Relaxed structures from a DFT study of interstitial H near the interface of Al2O3 on Al0.25Ga0.75N(0001)

They can include metastable forms and reference structures, such as a clean host or a free molecule. Learned potentials proposed many of the starting structures, and made any amorphous part.

A periodic cell (Al142Ga112H9N150O158, charge +1), relaxed in HSE06:
571
Lattice="11.037 11.47 0 -11.92 11.47 0 -0.3357 -0.4538 23.5157" pbc="T T T"
N -8.434 12.356 0.022
N 3.045 12.357 0.019
N -6.349 14.65 0.048
N 5.131 14.651 0.047
N 2.525 4 0.125
N -0.533 4.796 0.122
N -3.641 5.497 0.074
N 0.797 10.093 0.068
N 2.084 15.47 0.123
N -0.974 16.265 0.124
N -4.083 16.965 0.076
N 0.356 21.562 0.071
N 0.353 1.684 0.208
N 4.706 6.292 0.211
N -4.564 8.595 0.19
N 6.915 8.595 0.191
N -0.089 13.154 0.208
N -3.201 13.87 0.161
N 8.278 13.87 0.16
N 4.265 17.762 0.209
N 1.73 7.083 0.287
N -1.443 7.846 0.33
N -7.537 9.33 0.258
N 3.942 9.33 0.257
N -2.369 10.924 0.332
N 9.111 10.923 0.334
N -5.39 11.635 0.325
N 6.089 11.635 0.324
N 1.288 18.552 0.288
N -1.885 19.315 0.332
Al -6.752 12.929 0.732
Al 4.728 12.93 0.73
Ga 1.738 13.65 0.726
Ga -9.742 13.65 0.729
Ga -4.578 15.189 0.693
Ga 6.902 15.191 0.691
Ga -1.007 3.008 0.757
Ga 1.217 5.256 0.809
Ga -1.913 6.002 0.811
Ga -4.945 6.766 0.783
Ga -8.916 10.625 0.764
Ga 2.561 10.625 0.761
Ga -0.527 11.34 0.811
Ga -1.448 14.475 0.758
Ga -7.606 15.935 0.772
Ga 3.875 15.935 0.77
Ga 0.777 16.725 0.808
Ga -2.354 17.471 0.813
Ga -5.388 18.236 0.785
Ga -0.968 22.812 0.812
Al 3.48 7.576 0.852
Ga 0.35 8.354 0.856
Ga -2.817 9.095 0.901
Ga 8.661 9.095 0.903
Al -5.819 9.837 0.865
Al 5.659 9.838 0.864
Al -3.642 12.189 0.886
Al 7.836 12.191 0.885
Al 3.041 19.045 0.851
Ga -0.091 19.823 0.857
N -0.969 2.971 2.71
N 4.309 4.492 2.732
N -4.962 6.8 2.739
N 6.516 6.8 2.741
N 3.392 7.562 2.739
N -8.933 10.67 2.725
N 2.545 10.669 2.724
N -6.755 12.865 2.678
N 4.724 12.865 2.676
N -9.772 13.641 2.705
N 1.707 13.639 2.702
N -1.41 14.44 2.712
N -4.529 15.198 2.694
N 6.951 15.198 2.691
N 3.869 15.962 2.73
N 2.952 19.032 2.738
N 1.234 5.304 2.763
N -1.873 6.015 2.767
N 0.387 8.308 2.797
N -2.76 9.091 2.818
N 8.718 9.092 2.821
N -5.825 9.892 2.752
N 5.653 9.892 2.751
N -0.536 11.371 2.754
N 10.943 11.373 2.755
N -3.685 12.153 2.765
N 7.794 12.154 2.764
N 0.793 16.773 2.763
N -2.314 17.484 2.769
N -0.054 19.779 2.799
Ga 2.542 3.977 3.346
Ga -7.616 9.367 3.348
Ga 3.861 9.368 3.348
Al -5.424 11.653 3.339
Al 6.055 11.655 3.338
Al -8.483 12.402 3.337
Al 2.996 12.401 3.336
Ga -6.289 14.665 3.32
Ga 5.192 14.665 3.319
Ga 2.105 15.445 3.343
Ga 0.36 1.7 3.355
Ga -0.535 4.749 3.381
Ga -3.652 5.504 3.358
Ga 4.745 6.285 3.353
Al 1.675 7.046 3.376
Ga -1.416 7.807 3.383
Ga -4.531 8.579 3.406
Ga 6.946 8.581 3.404
Ga 0.803 10.116 3.398
Ga -2.32 10.889 3.393
Ga 9.158 10.893 3.392
Ga -0.08 13.166 3.353
Ga -3.192 13.945 3.352
Ga 8.288 13.948 3.354
Ga -0.975 16.217 3.379
Ga -4.095 16.974 3.358
Ga 4.307 17.754 3.352
Al 1.237 18.516 3.372
Ga -1.857 19.278 3.382
Ga 0.363 21.589 3.397
N -5.402 11.649 5.242
N 6.078 11.649 5.241
N 0.311 1.723 5.315
N -2.698 2.477 5.315
N 2.541 3.977 5.3
N -0.554 4.707 5.343
N -3.669 5.544 5.313
N -6.685 6.314 5.311
N 4.791 6.315 5.313
N 1.662 7.036 5.277
N -1.446 7.839 5.336
N -7.641 9.388 5.301
N 3.837 9.388 5.301
N -10.654 10.13 5.344
N 0.822 10.127 5.346
N -2.308 10.839 5.348
N 9.171 10.841 5.346
N -8.518 12.369 5.257
N 2.961 12.367 5.256
N -0.129 13.189 5.312
N -3.141 13.945 5.315
N -6.28 14.685 5.282
N 5.202 14.684 5.28
N 2.103 15.444 5.297
N -0.993 16.177 5.345
N -4.112 17.015 5.318
N 1.224 18.506 5.272
N -1.886 19.309 5.339
N -4.492 8.563 5.359
N 6.985 8.564 5.358
Ga 2.094 2.194 5.943
Al -0.977 2.959 5.945
Ga -4.065 3.734 5.915
Ga 4.315 4.508 5.888
Ga 1.219 5.254 5.948
Ga -1.876 6.027 5.92
Al -4.949 6.806 5.908
Al 6.525 6.81 5.904
Ga -8.048 7.582 5.912
Ga 3.425 7.583 5.913
Ga 0.344 8.327 5.935
Al -2.746 9.086 5.931
Al 8.73 9.09 5.922
Ga -5.848 9.867 5.911
Ga 5.628 9.871 5.91
Al -8.928 10.633 5.921
Al 2.548 10.632 5.922
Ga -3.637 12.147 5.921
Ga 7.842 12.153 5.921
Ga -6.747 12.899 5.897
Ga 4.733 12.9 5.897
Ga 1.654 13.661 5.941
Al -1.417 14.422 5.934
Ga -4.509 15.202 5.909
Ga 3.88 15.976 5.887
Ga 0.788 16.724 5.937
Ga -2.317 17.496 5.914
Ga -0.089 19.8 5.925
Ga -0.091 -0.079 5.959
Ga -0.534 11.387 5.961
N 4.27 4.499 7.834
N -4.943 6.807 7.797
N 6.531 6.813 7.798
N -2.725 9.102 7.83
N 8.75 9.105 7.823
N -8.909 10.61 7.825
N 2.566 10.608 7.825
N -1.419 14.368 7.848
N 3.833 15.966 7.83
N -0.055 -0.049 7.921
N 2.06 2.23 7.924
N -0.978 2.907 7.858
N -4.039 3.701 7.869
N 1.252 5.228 7.927
N -1.859 6.013 7.864
N -8.043 7.623 7.868
N 3.433 7.624 7.87
N 0.349 8.316 7.886
N -5.892 9.877 7.861
N 5.586 9.879 7.862
N -0.501 11.417 7.923
N -3.636 12.176 7.884
N 7.844 12.177 7.884
N -6.76 12.917 7.852
N 4.72 12.916 7.851
N 1.618 13.697 7.923
N -4.484 15.172 7.87
N 0.821 16.697 7.917
N -2.298 17.482 7.871
N -0.083 19.789 7.878
Ga -6.716 6.298 8.41
Ga 4.754 6.301 8.411
Ga -4.516 8.618 8.435
Ga 6.959 8.626 8.432
Al -3.169 13.919 8.444
Ga -6.298 14.705 8.431
Ga 5.19 14.705 8.435
Ga -4.09 16.995 8.437
Al 0.332 1.693 8.538
Al -2.728 2.452 8.457
Al 2.571 3.972 8.476
Ga -0.571 4.72 8.502
Ga -3.635 5.523 8.464
Ga 1.678 7.054 8.504
Ga -1.42 7.794 8.503
Al -7.619 9.379 8.464
Al 3.857 9.381 8.466
Ga -10.664 10.1 8.529
Ga 0.81 10.094 8.534
Ga -2.285 10.887 8.502
Ga 9.196 10.894 8.495
Ga -5.42 11.661 8.495
Ga 6.061 11.666 8.499
Ga -8.524 12.394 8.506
Ga 2.957 12.391 8.505
Al -0.107 13.154 8.537
Al 2.139 15.438 8.473
Ga -0.99 16.173 8.457
Ga 1.245 18.523 8.499
Ga -1.853 19.284 8.463
N -2.698 2.47 10.342
N -6.705 6.277 10.331
N 4.778 6.283 10.335
N -3.141 13.949 10.33
N 2.656 3.983 10.389
N -3.664 5.536 10.415
N -4.538 8.698 10.371
N 6.942 8.705 10.376
N -7.623 9.414 10.364
N 3.857 9.416 10.365
N 9.22 10.881 10.446
N -6.314 14.743 10.375
N 5.167 14.739 10.373
N 2.217 15.447 10.389
N -1.019 16.151 10.441
N -4.105 17.017 10.416
N -1.841 19.249 10.427
N 0.308 1.684 10.492
N -0.599 4.7 10.476
N 1.697 7.03 10.481
N -1.415 7.763 10.452
N -10.622 10.045 10.5
N 0.851 10.044 10.501
N -2.27 10.892 10.459
N -5.459 11.676 10.46
N 6.024 11.678 10.464
N -8.551 12.364 10.48
N 2.931 12.36 10.476
N -0.136 13.152 10.494
N 1.257 18.495 10.48
Ga -4.069 3.716 10.915
Ga 1.235 5.202 10.891
Ga -4.517 15.174 10.883
Ga 0.814 16.667 10.89
Ga -2.327 17.48 10.934
Al -1.018 2.935 11.041
Al 4.382 4.566 10.984
Ga -4.969 6.865 10.955
Ga 6.498 6.893 10.956
Ga -7.972 7.597 10.967
Ga 3.494 7.601 10.967
Ga -2.731 9.106 11.002
Ga 8.748 9.112 10.993
Al -5.882 9.904 10.982
Al 5.591 9.917 10.989
Ga -3.644 12.164 11.045
Ga -6.797 12.981 11.021
Ga 4.686 12.985 11.024
Al -1.461 14.393 11.037
Al 3.951 16.03 10.982
Ga 2.087 2.235 11.064
Ga 0.341 8.255 11.144
Al -8.919 10.603 11.108
Al 2.554 10.601 11.108
Ga 7.844 12.162 11.054
Ga 1.65 13.695 11.056
Ga -0.08 19.731 11.142
Ga -1.938 6.011 11.17
Ga -11.972 11.294 11.17
Ga -0.498 11.283 11.185
H 7.89 12.173 12.595
H -3.656 12.302 12.584
O 1.165 4.991 12.721
O -4.871 7.342 12.721
O 6.634 7.337 12.742
O -6.138 9.9 12.723
O 5.336 9.901 12.733
O 6.898 14.831 12.748
O 4.296 16.225 12.749
O 0.674 16.446 12.718
O -7.596 7.476 12.77
O 3.893 7.48 12.768
O -2.406 8.958 12.823
O -7.159 13.508 12.842
O 4.305 13.485 12.845
O -4.546 15.001 12.762
O -7.186 16.241 12.752
O -2.817 20.384 12.809
O -1.068 2.975 12.867
O -8.881 10.788 12.907
O 2.594 10.783 12.904
O -1.526 14.446 12.866
H -3.792 16.871 12.888
O 1.887 2.428 12.988
O -2.468 6.11 13.005
O 0.239 7.873 13.047
O -0.24 10.726 12.991
O 1.444 13.888 12.983
O -0.225 19.327 13.044
O -0.672 22.202 12.98
O -3.045 17.474 13.051
Al -3.314 7.641 13.556
Al 5.255 14.849 13.626
Al -6.233 14.875 13.629
Al -3.774 19.178 13.631
Al -2.717 2.847 13.748
Al 0.513 3.564 13.669
Al -6.145 8.284 13.692
Al 5.315 8.295 13.7
Al 0.077 14.995 13.65
Al 3.988 6.044 13.8
Al 0.834 6.37 13.786
Al -7.306 10.717 13.827
Al 4.164 10.737 13.841
Al -3.17 14.31 13.77
Al 3.558 17.505 13.793
Al 0.383 17.827 13.793
Al -0.899 9.186 13.947
Al -1.313 20.694 13.927
Al -8.583 13.63 13.98
Al 2.895 13.622 13.98
Al 1.144 11.146 14.186
Al -10.331 11.164 14.192
O -0.363 5.347 14.594
O -3.221 12.733 14.621
O 8.253 12.745 14.622
O -0.844 16.852 14.611
O 1.966 17.628 14.636
O 2.411 6.176 14.651
Al -2.144 5.702 14.795
O -4.506 8.554 14.751
O 6.955 8.58 14.778
O -6.38 11.862 14.809
O 5.115 11.863 14.823
O -7.755 14.996 14.85
O 3.715 14.989 14.844
O -6.372 6.772 14.912
O 5.114 6.779 14.907
O -7.225 9.297 14.864
O 4.242 9.303 14.871
O -1.878 7.599 14.987
O 2.673 12.145 14.987
O -8.823 12.162 14.993
O -5.207 14.358 15.05
Al -2.602 17.167 14.965
O -2.394 19.034 14.979
O 0.436 0.79 15.07
O -2.45 3.951 15.05
O 0.748 9.647 15.125
O -1.993 10.19 15.117
O 9.473 10.182 15.102
O 0.011 12.274 15.059
O 6.257 14.38 15.084
O -2.908 15.414 15.078
O 0.294 21.113 15.112
Al -1.737 11.909 15.259
Al 9.722 11.911 15.268
O 0.845 3.345 15.401
Al -4.87 12.525 15.425
Al 6.61 12.56 15.441
O 0.4 14.827 15.387
O -3.954 5.848 15.525
O -4.422 17.299 15.584
Al -3.461 9.53 15.837
Al 8.009 9.554 15.869
Al -4.964 7.233 16.007
Al 6.494 7.238 16.03
Al -3.973 4.138 16.182
Al -4.449 15.567 16.212
Al -0.122 4.736 16.328
Al -0.523 16.206 16.326
Al 2.35 6.349 16.424
O -4.208 10.996 16.399
O 7.289 11.025 16.423
Al -7.403 12.219 16.353
Al 4.08 12.221 16.36
Al 1.93 17.821 16.41
Al 0.55 1.926 16.561
Al -7.443 9.028 16.556
Al 4.021 9.03 16.564
Al 0.116 13.399 16.557
Al -7.585 15.321 16.598
Al 3.916 15.325 16.588
O -8.963 8.104 16.714
O 2.509 8.099 16.732
O -1.168 1.278 16.788
O -1.733 5.686 16.814
Al 0.984 9.109 16.776
O -1.602 12.76 16.77
O -2.167 17.166 16.833
Al 0.542 20.571 16.767
O 0.735 6.139 16.865
Al -1.83 7.466 16.912
O 0.31 17.621 16.855
O -3.49 8.164 16.977
O -5.756 12.801 17.02
O 5.714 12.807 17.039
Al -2.293 18.947 16.969
O -3.945 19.646 16.994
O -8.103 13.724 17.14
O 3.376 13.731 17.136
O -6.168 7.941 17.221
O 5.297 7.94 17.23
O -6 15.848 17.244
O 5.492 15.885 17.231
O 3.264 5.113 17.288
O -0.676 8.777 17.302
O -7.524 10.659 17.296
O 3.955 10.66 17.303
O 2.828 16.58 17.282
O -1.127 20.252 17.302
O -0.634 14.885 17.55
O -0.206 3.408 17.553
O -2.987 3.703 17.667
O -3.425 15.169 17.677
Al -4.752 11.748 17.923
Al 6.723 11.767 17.944
Al -1.865 2.388 17.957
O -10.41 12.795 18
O 1.067 12.794 17.996
Al -2.302 13.849 17.951
O -9.927 9.798 18.356
O 1.56 9.804 18.362
Al -2.401 5.244 18.56
O -3.427 12.567 18.637
Al -2.847 16.699 18.583
O 8.046 12.582 18.661
Al -8.661 13.7 18.82
Al 2.83 13.706 18.819
O -1.756 7.109 18.858
Al -6.417 7.584 18.945
O -2.205 18.571 18.866
Al 5.056 7.584 18.958
Al -1.202 9.212 18.977
Al -1.63 20.707 18.987
O -5.578 10.707 19.086
O 5.901 10.707 19.093
Al -10.394 11.385 19.103
Al 1.077 11.385 19.103
Al -6.044 16.007 19.071
Al 5.445 16.016 19.053
O 2.101 3.592 19.216
O -2.8 10.017 19.22
O 8.684 10.02 19.218
Al -7.396 10.567 19.218
Al 4.081 10.57 19.221
O -0.637 10.925 19.185
O 1.663 15.061 19.216
Al 2.482 16.69 19.246
O -1.074 22.408 19.193
Al 0.273 3.369 19.34
Al 2.917 5.221 19.252
O 4.642 5.916 19.301
O -7.746 8.731 19.256
O 3.732 8.733 19.266
Al -0.164 14.832 19.34
O 4.202 17.39 19.299
O 1.678 6.564 19.358
O 1.235 18.031 19.355
O -0.925 2.069 19.487
O -0.838 4.844 19.495
Al 1.934 8.368 19.53
O -8.529 11.989 19.471
O 2.952 11.995 19.472
O -1.367 13.533 19.478
O -7.144 14.655 19.541
O 4.343 14.664 19.532
O -1.278 16.309 19.497
Al 1.495 19.835 19.528
O -3.954 5.118 19.577
Al -2.079 11.861 19.569
Al 9.402 11.874 19.577
O -4.402 16.582 19.582
Al -0.192 6.573 19.696
Al -4.375 9.606 19.732
Al 7.107 9.606 19.731
Al -0.631 18.04 19.701
O -4.997 8.019 19.813
O 6.485 8.018 19.812
O 0.109 8.427 19.957
O -0.332 19.894 19.954
O -10.338 11.117 21.022
O 1.137 11.123 21.02
O 0.54 3.533 21.222
O 3.037 5.037 21.178
O -7.503 10.525 21.191
O 3.975 10.528 21.192
O -5.214 13.476 21.23
O 6.264 13.472 21.229
O 0.099 14.999 21.221
O 2.596 16.509 21.175
O -9.44 8.583 21.346
O 2.038 8.587 21.348
O -2.641 11.998 21.293
O 8.841 11.998 21.299
O -8.527 13.667 21.433
O 2.958 13.672 21.429
Al -6.707 14.321 21.43
Al 4.777 14.326 21.424
O -6.14 16.148 21.425
O 5.342 16.15 21.426
O -2.553 3.767 21.482
Al -3.898 5.045 21.518
O -0.678 6.285 21.458
O -4.252 9.675 21.501
O 7.232 9.671 21.5
O -2.994 15.236 21.483
Al -4.342 16.511 21.527
O -1.119 17.753 21.46
O -3.473 6.843 21.609
O -6.668 7.556 21.601
O 4.812 7.555 21.599
O -1.464 9.197 21.628
Al 0.466 9.519 21.633
Al -8.745 11.84 21.556
Al 2.734 11.844 21.552
O -3.914 18.31 21.611
O -1.902 20.665 21.627
Al 0.029 20.988 21.64
Al -0.896 4.464 21.721
Al -1.335 15.931 21.724
Al 2.231 3.554 21.757
Al -4.865 7.992 21.761
Al 6.615 7.991 21.761
Al -3.599 13.508 21.782
Al 7.88 13.51 21.781
Al 1.793 15.025 21.754
Al 4.457 5.81 21.861
Al -7.819 8.919 21.907
Al 3.659 8.921 21.906
Al 4.018 17.281 21.858
Al -1.862 7.459 22.019
Al -2.74 10.394 22.028
Al 8.741 10.394 22.031
Al -2.303 18.928 22.021
H 0.01 1.209 22.704
H -0.432 12.678 22.704
H 1.363 6.653 22.784
H -5.697 11.16 22.817
H 5.783 11.162 22.815
H 0.923 18.122 22.785
